Relaxed point defects in STe2Cu2K4 (C2/c)

Each is one defect in a periodic cell, named by the atoms that it adds and removes. Nearby atoms may have rearranged, and its site needn't be the most stable one. Unless it was free, the lattice is the bulk crystal's, which may come from another functional.

Ni in place of one Cu atom (Cu11K24NiS6Te12, charge +1, atomic moments summing to 1.7 μB), loosely relaxed in r2SCAN:
54
Lattice="-3.2483 0 9.0274 11.8039 0 9.0341 -7.5261 13.9128 -0.0033" pbc="T T T"
Ni 0.354 1.117 2.01
K -2.647 6.496 3.985
K 2.853 5.202 4.543
K -4.686 9.819 4.504
K -6.015 13.353 4.551
K -0.617 12.076 5.058
K -0.643 2.854 5.177
Te 7.675 1.544 6.527
Te 0.129 6.15 6.501
Cu -1.228 8.153 6.536
Te -7.386 10.83 6.477
Cu -8.764 12.815 6.474
Cu 6.3 3.537 6.552
S -2.439 0.674 6.747
S 5.095 5.307 6.781
S -2.433 9.924 6.77
Te 2.486 1.565 7.014
Cu 3.88 3.544 7.019
Te -4.998 6.153 7.042
Cu -3.649 8.162 7.006
Te 2.525 10.825 7.064
K -4.326 2.838 8.344
K 3.27 7.467 8.493
K -4.239 12.09 8.478
K -0.134 0.476 8.964
K 1.233 4.124 9.025
K 7.344 5.211 9.019
K -6.314 8.728 9.013
K -0.174 9.824 9.026
K 1.15 13.36 9.003
K -2.253 6.537 9.549
K 5.344 10.999 9.513
K 5.237 1.806 9.551
Te -1.512 3.06 11.044
Cu 4.666 5.739 11.034
Te 6.039 7.731 11.031
Cu -2.845 10.391 11.048
Te -1.47 12.382 11.033
S 3.456 3.97 11.292
S -4.066 8.632 11.288
S 3.475 13.282 11.281
Cu 9.811 1.16 11.505
Te 8.43 3.105 11.545
Cu 2.256 5.745 11.533
Te 0.86 7.718 11.538
Cu -5.27 10.403 11.511
Te -6.643 12.403 11.533
K 1.582 11.002 13.043
K 1.747 1.773 13.051
K 7.059 0.525 13.568
K 5.697 4.122 13.555
K -1.817 8.736 13.565
K 3.672 7.465 14.082
Cu 0.636 12.821 16.061

Ni in place of one Cu atom (Cu11K24NiS6Te12, charge +3), loosely relaxed in r2SCAN:
54
Lattice="-3.2483 0 9.0274 11.8039 0 9.0341 -7.5261 13.9128 -0.0033" pbc="T T T"
Ni 0.371 1.182 2.001
K -2.677 6.463 3.986
K -4.72 9.824 4.529
K -6.035 13.431 4.496
K 2.848 5.206 4.6
K -0.646 12.093 5.043
K -0.653 2.899 5.079
Cu -8.763 12.843 6.445
Te 7.622 1.545 6.489
Te 0.137 6.225 6.543
Cu -1.244 8.194 6.531
Te -7.39 10.866 6.526
S -2.424 0.707 6.634
Cu 6.28 3.54 6.562
S -2.443 9.953 6.803
S 5.087 5.307 6.858
Te 2.486 1.586 7.013
Te -4.997 6.193 7.018
Cu -3.641 8.184 7.028
Te 2.579 10.899 7.045
Cu 3.896 3.528 7.063
K -4.287 2.829 8.337
K 3.279 7.489 8.502
K -4.272 12.125 8.473
K -0.214 0.494 8.981
K 1.223 4.152 9.048
K 7.377 5.173 9.044
K -6.344 8.737 9.02
K -0.097 9.8 9.009
K 1.106 13.389 9
K 5.388 10.991 9.53
K 5.209 1.757 9.607
K -2.239 6.503 9.59
Cu -2.881 10.304 11.005
Te -1.506 12.278 11.008
Te -1.511 3.1 11.077
Cu 4.633 5.717 11.068
Te 6.021 7.681 11.086
S 3.579 13.279 11.147
S 3.444 3.943 11.35
S -4.108 8.568 11.311
Cu 9.863 1.121 11.446
Te 8.376 3 11.485
Te 0.903 7.704 11.545
Cu -5.274 10.363 11.522
Te -6.623 12.355 11.503
Cu 2.255 5.714 11.597
K 1.678 1.74 13.045
K 1.69 11.04 12.965
K 7.017 0.433 13.544
K 5.755 4.085 13.559
K -1.774 8.785 13.563
K 3.668 7.442 14.151
Cu 0.679 12.894 16.095

Ni in place of one Cu atom (Cu11K24NiS6Te12, atomic moments summing to 0.9 μB), loosely relaxed in r2SCAN:
54
Lattice="-3.2483 0 9.0274 11.8039 0 9.0341 -7.5261 13.9128 -0.0033" pbc="T T T"
Ni 0.372 1.115 2.05
K -2.643 6.452 3.98
K 2.836 5.177 4.521
K -4.689 9.831 4.504
K -6.076 13.399 4.504
K -0.605 2.808 5.054
K -0.607 12.09 5.057
Te 7.66 1.522 6.505
Cu 6.293 3.522 6.544
Te 0.14 6.165 6.508
Cu -1.228 8.159 6.538
Te -7.377 10.814 6.491
Cu -8.753 12.803 6.487
S -2.436 0.658 6.721
S 5.093 5.297 6.777
S -2.435 9.931 6.769
Cu 3.875 3.535 7.03
Te -5.009 6.165 7.036
Cu -3.648 8.165 7.01
Te 2.515 10.812 7.044
Te 2.5 1.541 7.057
K -4.234 2.789 8.482
K 3.264 7.462 8.49
K -4.26 12.11 8.481
K -0.222 0.531 9.014
K 1.185 4.091 9.037
K 7.353 5.197 9.024
K -6.316 8.736 9.019
K -0.174 9.823 9.027
K 1.201 13.373 9.025
K 5.272 1.817 9.572
K -2.238 6.45 9.56
K 5.293 11.088 9.556
Te -1.477 3.115 11.026
Cu 4.673 5.75 11.042
Te 6.037 7.749 11.021
Cu -2.845 10.375 11.036
Te -1.483 12.377 11.028
S 3.458 3.985 11.29
S -4.058 8.61 11.283
S 3.453 13.265 11.274
Cu 9.812 1.164 11.503
Te 8.378 3.108 11.546
Cu 2.254 5.756 11.525
Te 0.878 7.743 11.55
Cu -5.261 10.384 11.518
Te -6.623 12.389 11.539
K 1.66 1.803 13.017
K 1.634 11.078 13.004
K 7.098 0.541 13.542
K 5.707 4.102 13.56
K -1.808 8.73 13.556
K 3.668 7.469 14.081
Cu 0.637 12.807 16.038

Ni in place of one Cu atom (Cu23K48NiS12Te24, charge -1), relaxed in r2SCAN:
108
Lattice="15.0522 0 0.0067 7.5261 13.9128 0.0033 -6.4965 0 18.0549" pbc="T T T"
K 4.388 4.084 0.042
K 11.964 8.749 0.014
K 18.124 9.825 0.011
K 19.523 13.419 0.031
K 2.897 0.533 0.071
K 8.545 1.826 0.566
K 16.058 6.39 0.572
K 8.48 11.164 0.606
Cu 7.923 5.753 2.007
Te 9.277 7.756 1.989
Cu 15.452 10.356 2.004
Te 16.794 12.367 1.989
Ni 0.396 1.042 2.061
Te 1.731 3.084 2.051
S 6.702 3.996 2.255
S 14.253 8.58 2.258
S 6.689 13.247 2.263
Cu 13.081 1.182 2.478
Te 11.59 3.119 2.501
Cu 5.502 5.766 2.496
Te 4.151 7.771 2.523
Cu 13.051 10.35 2.517
Te 11.705 12.355 2.517
K 4.812 1.829 3.935
K 4.941 11.146 3.903
K 12.422 6.413 3.965
K 10.416 0.538 4.468
K 8.959 4.116 4.516
K 2.828 5.193 4.501
K 16.515 8.754 4.519
K 10.339 9.837 4.506
K 8.967 13.423 4.458
K 14.499 2.776 4.908
K 6.905 7.487 5.037
K 14.455 12.131 5.033
Te 7.682 1.541 6.501
Cu 6.298 3.525 6.515
Te 15.2 6.191 6.536
Cu 13.817 8.175 6.534
Te 7.668 10.825 6.526
Cu 6.293 12.815 6.509
S 12.61 0.664 6.798
S 5.092 5.296 6.769
S 12.61 9.944 6.776
Cu 3.884 3.53 7.023
Cu 11.395 8.182 7.017
Te 17.569 10.811 7.048
Cu 18.925 12.812 7.026
Te 2.549 1.515 7.066
Te 10.028 6.187 7.05
K 10.801 2.824 8.46
K 3.26 7.461 8.474
K 10.774 12.101 8.47
K -0.171 0.531 9.014
K 1.198 4.083 9.015
K 7.349 5.165 9.023
K 8.716 8.745 9.028
K 14.884 9.812 9.025
K 16.257 13.384 9.022
K 5.291 11.097 9.54
K 5.294 1.807 9.561
K 12.816 6.45 9.555
Cu -2.855 1.105 11.031
Te -1.489 3.099 11.021
Cu 4.675 5.741 11.043
Te 6.034 7.739 11.01
Cu 12.192 10.385 11.032
Te 13.562 12.375 11.013
S 3.459 3.981 11.291
S 10.979 8.622 11.283
S 3.462 13.252 11.276
Cu 9.78 1.107 11.535
Te 8.406 3.098 11.548
Cu 2.253 5.751 11.521
Te 0.884 7.744 11.549
Cu 9.776 10.394 11.525
Te 8.402 12.382 11.551
K 1.612 1.804 13.013
K 9.156 6.444 13.026
K 1.632 11.095 13.016
K 7.062 0.536 13.533
K -0.426 5.167 13.545
K 13.24 8.739 13.545
K 7.104 9.8 13.542
K 5.714 4.077 13.574
K 5.707 13.372 13.557
K 11.186 2.82 14.111
K 3.653 7.447 14.1
K 11.186 12.092 14.097
Te 4.36 1.498 15.514
Te 11.938 6.17 15.546
Te 4.412 10.77 15.514
Cu 3.062 12.775 15.522
Cu 3.009 3.501 15.561
Cu 10.57 8.166 15.571
S 9.38 0.634 15.684
S 1.816 5.277 15.808
S 9.366 9.939 15.804
Te 6.788 6.182 16.042
Te 14.294 10.819 16.045
Cu 15.686 12.8 16.019
Te -0.802 1.539 16.087
Cu 0.588 3.52 16.061
Cu 8.15 8.178 16.055
K 0 7.464 17.532
K 7.5 12.13 17.542
K 7.65 2.734 17.684
K 4.108 5.184 18.04
